Relaxed surfaces of Li7BiS2 (I4/mmm)

Miller indices refer to the conventional cell with roughly a = 4.2 Å, c = 18.1 Å. A slab's termination, or an adsorbate's site, needn't be the most stable one. Unless it was free, the lattice is the bulk crystal's, which may come from another functional.

A (103) slab (6 Bi, 42 Li and 12 S atoms), relaxed in r2SCAN+rVV10:
60
Lattice="8.4598 0 0 -2.1149 11.2745 0 0 0 24.9495" pbc="T T F"
Li -0.001 7.51 7.425
Li 4.23 4.878 7.894
Li 0.001 4.709 8.013
Li 2.121 1.34 8.412
Li 6.339 1.363 8.426
Li 2.206 9.266 8.469
Li 6.253 9.27 8.466
Bi 2.114 6.467 8.766
Bi 6.346 6.469 8.774
S 0.005 2.508 8.993
S 4.226 2.563 8.974
S 0.002 10.314 9.122
S 4.228 10.392 9.217
Li 2.112 3.722 9.676
Li 6.348 3.727 9.682
Li 4.227 8.008 9.882
Li -0.006 0.236 9.998
Li 4.235 0.247 9.976
Li 0.004 8.04 10.052
Li 0.002 5.328 10.681
Li 4.228 5.272 10.672
Li 4.228 2.546 11.447
Li 0.002 2.547 11.456
Li 4.229 10.339 11.648
Li 0 10.355 11.635
Li 2.12 6.9 11.697
Li 6.34 6.902 11.706
S 4.221 0.253 12.448
S 0.008 0.26 12.479
Bi 2.115 4.133 12.475
Bi 6.345 4.133 12.475
S 0.009 8.014 12.501
S 4.222 8.007 12.47
Li 6.349 1.365 13.243
Li 2.11 1.366 13.252
Li 2.115 9.186 13.314
Li 6.345 9.202 13.302
Li 0.002 5.721 13.503
Li 4.228 5.72 13.493
Li 4.228 2.939 14.269
Li 0.002 2.995 14.278
Li 4.226 0.227 14.898
Li -0.005 8.02 14.973
Li 4.236 8.031 14.952
Li 0.003 0.259 15.068
Li 2.118 4.545 15.274
Li 6.342 4.54 15.268
S 6.347 9.149 15.733
S 2.113 9.227 15.828
S 0.004 5.704 15.975
S 4.225 5.758 15.956
Bi 2.116 1.8 16.184
Bi 6.344 1.798 16.175
Li 2.109 6.927 16.537
Li 6.351 6.904 16.524
Li -0.091 10.276 16.481
Li 4.322 10.272 16.483
Li 4.229 3.558 16.936
Li 0 3.388 17.056
Li 4.231 0.756 17.525

A (103) slab (3 Bi, 21 Li and 6 S atoms), relaxed in r2SCAN+rVV10 with the first 10 atoms held:
30
Lattice="4.2299 0 0 -2.1149 11.2745 0 0 0 24.272" pbc="T T F"
Li 0 0.18 10.727
Li 0 7.985 10.923
Li 2.115 4.516 11.12
S 2.115 9.131 11.703
Bi 2.115 1.753 11.797
S 0 5.649 11.891
Li 0 10.264 12.475
Li 2.115 6.795 12.671
Li 0 3.326 12.868
Li 0 0.563 13.546
Li 0 2.513 7.233
Li 2.115 6.857 7.649
Li 0 10.276 7.723
Bi 2.115 4.108 8.183
S 0 0.197 8.291
S 0 8.014 8.477
Li 2.115 1.384 8.949
Li 0 5.684 9.218
Li 2.115 9.127 9.205
Li 0 2.964 9.965
Li 2.115 9.092 14.189
Li 0 5.631 14.3
Li 2.115 2.214 14.581
S 2.115 6.843 15.155
S 0 3.374 15.348
Bi 0 10.674 15.55
Li 0 7.838 15.795
Li 2.115 4.568 15.949
Li 0 1.185 16.335
Li 2.115 9.552 16.975

A (116) slab (5 Bi, 35 Li and 10 S atoms), relaxed in r2SCAN+rVV10:
50
Lattice="5.982 0 0 0 12.9372 0 0 0 23.5633" pbc="T T F"
Bi 2.991 2.605 7.144
Li 0 2.45 7.222
Li 1.671 12.932 7.203
Li 4.311 12.932 7.203
S 2.991 10.964 7.542
Li 1.646 5.046 7.738
Li 4.336 5.046 7.738
Li 1.675 8.938 7.766
Li 4.307 8.938 7.766
S 2.991 6.985 7.875
Bi 0 0.504 9.449
Li 1.504 11.022 9.435
Li 4.478 11.022 9.435
Li 2.991 0.517 9.558
S 0 8.989 9.613
Li 1.523 2.93 9.699
Li 4.459 2.93 9.699
S 0 4.937 9.692
Li 1.504 6.932 9.761
Li 4.478 6.932 9.761
Li 1.505 8.93 11.637
Li 4.477 8.93 11.637
S 2.991 2.846 11.739
Li 1.496 4.885 11.782
Li 4.486 4.885 11.782
S 2.991 6.924 11.824
Li 0 11.353 11.782
Bi 2.991 11.353 11.782
Li 1.505 0.839 11.926
Li 4.477 0.839 11.926
Li 1.504 2.837 13.802
Li 4.478 2.837 13.802
S 0 4.832 13.872
Li 1.523 6.839 13.865
Li 4.459 6.839 13.865
S 0 0.78 13.95
Li 2.991 9.252 14.005
Bi 0 9.265 14.114
Li 1.504 11.685 14.129
Li 4.478 11.685 14.129
S 2.991 2.784 15.688
Li 1.675 0.831 15.798
Li 4.307 0.831 15.798
Li 1.646 4.723 15.826
Li 4.336 4.723 15.826
S 2.991 11.742 16.021
Li 0 7.319 16.341
Bi 2.991 7.164 16.42
Li 1.671 9.774 16.36
Li 4.311 9.774 16.36

A (102) slab (6 Bi, 42 Li and 12 S atoms), relaxed in r2SCAN+rVV10 with the first 27 atoms held:
60
Lattice="4.2299 0 0 0 20.4695 0 0 0 26.8016" pbc="T T F"
Li 2.115 3.258 11.082
Li 2.115 13.492 11.082
S 2.115 19.08 11.295
Li 0 4.99 11.868
Li 0 10.108 11.868
Bi 0 15.225 11.868
Li 0 20.342 11.868
S 2.115 11.37 12.441
Li 2.115 6.723 12.654
Li 2.115 16.958 12.654
Li 0 2.384 13.008
Li 0 12.618 13.008
S 0 7.971 13.221
Bi 2.115 4.116 13.794
Li 2.115 9.234 13.794
Li 2.115 14.351 13.794
Li 2.115 19.468 13.794
S 0 0.261 14.367
Li 0 5.849 14.58
Li 0 16.084 14.58
Li 2.115 1.51 14.933
Li 2.115 11.744 14.933
S 2.115 17.332 15.147
Li 0 3.242 15.72
Li 0 8.359 15.72
Bi 0 13.477 15.72
Li 0 18.594 15.72
Li 2.115 17.948 6.878
Li 2.115 14.942 7.27
Bi 0 16.71 7.786
Li 0 6.931 8.272
Li 0 11.746 8.276
S 2.115 12.904 8.674
Li 2.115 8.548 9.149
Li 0 3.983 9.185
Li 0 14.307 9.194
S 0 9.567 9.433
Bi 2.115 5.842 9.695
Li 2.115 16.429 9.74
Li 2.115 10.988 10.048
Li 2.115 0.679 10.137
Li 0 18.009 10.434
S 0 2.024 10.549
Li 0 7.571 10.834
S 2.115 9.654 16.207
Li 2.115 15.367 16.433
Li 2.115 4.982 16.527
Li 0 10.812 16.781
Li 0 0.714 16.961
S 0 6.291 16.996
Li 2.115 7.531 17.39
Li 2.115 13.047 17.611
Li 2.115 17.834 17.565
Bi 2.115 2.446 17.725
S 0 19.04 18.144
Li 0 4.145 18.396
Li 0 14.629 18.359
Li 2.115 20.327 18.748
S 2.115 15.637 18.792
Li 0 16.998 19.298

A (105) slab (8 Bi, 56 Li and 16 S atoms), relaxed in r2SCAN+rVV10:
80
Lattice="8.4598 0 0 -2.1149 14.0955 0 0 0 25.647" pbc="T T F"
Bi 0.016 0.164 7.062
Li 0.012 2.878 7.249
Li 4.225 3.122 7.427
Li 4.646 12.286 8.046
Li -0.396 12.283 8.056
Li 2.126 6.035 8.315
Li 6.334 6.042 8.253
S 2.177 3.685 8.522
S 6.287 3.691 8.497
Li -0.027 9.374 8.569
Li 4.261 9.396 8.589
Li 1.781 1.33 8.793
Li 6.687 1.333 8.772
S -0.001 7.003 9.093
S 4.231 7.036 9.115
Bi 2.111 11.067 9.408
Li -0.006 4.513 9.529
Li 4.238 4.6 9.623
Bi 6.356 10.758 9.87
Li 6.349 13.7 9.942
Li 2.116 8.119 9.977
Li 6.344 7.942 10.082
Li 2.109 13.747 10.155
Li 2.149 3.055 10.926
Li 6.314 3.081 10.913
S 2.149 0.594 11.117
S 6.309 0.595 11.084
Li 4.229 12.159 11.143
Li -0.001 12.17 11.186
Li -0.06 9.245 11.37
Li 4.285 9.289 11.385
Li 0.001 6.41 11.468
Li 4.227 6.465 11.504
S -0.01 3.971 11.975
S 4.241 4.01 12.033
Li -0.008 1.481 12.157
Li 4.238 1.523 12.229
Li 2.102 10.664 12.548
Bi 2.102 7.827 12.747
Li 6.359 10.593 12.707
Li 2.101 4.905 12.94
Bi 6.358 7.671 12.9
Li 6.358 4.833 13.099
Li 4.222 13.975 13.418
Li 0.008 14.017 13.49
S 4.219 11.488 13.614
S 0.01 11.527 13.672
Li 4.232 9.033 14.143
Li -0.001 9.088 14.179
Li 4.175 6.208 14.262
Li 0.06 6.253 14.277
S -0.034 0.808 14.53
Li 0.001 3.327 14.461
Li 4.231 3.339 14.504
S 4.266 0.807 14.563
Li 2.146 12.416 14.734
Li 6.311 12.442 14.721
Li 6.351 1.75 15.492
Li 2.116 7.555 15.565
Li 2.111 1.797 15.705
Li 6.343 7.378 15.67
Bi 2.103 4.74 15.777
Li 4.221 10.897 16.024
Li 0.006 10.985 16.118
Bi 6.349 4.43 16.239
S 4.229 8.461 16.532
S 0.001 8.494 16.554
Li 0.334 0.072 16.854
Li 3.887 0.069 16.875
Li 0.027 6.124 17.078
Li 4.199 6.102 17.058
S 6.283 11.813 17.125
S 2.173 11.807 17.15
Li 6.334 9.462 17.332
Li 2.125 9.455 17.394
Li 0.396 3.214 17.591
Li 3.813 3.211 17.601
Li 4.234 12.375 18.22
Li -0.012 12.619 18.398
Bi 2.099 1.238 18.585
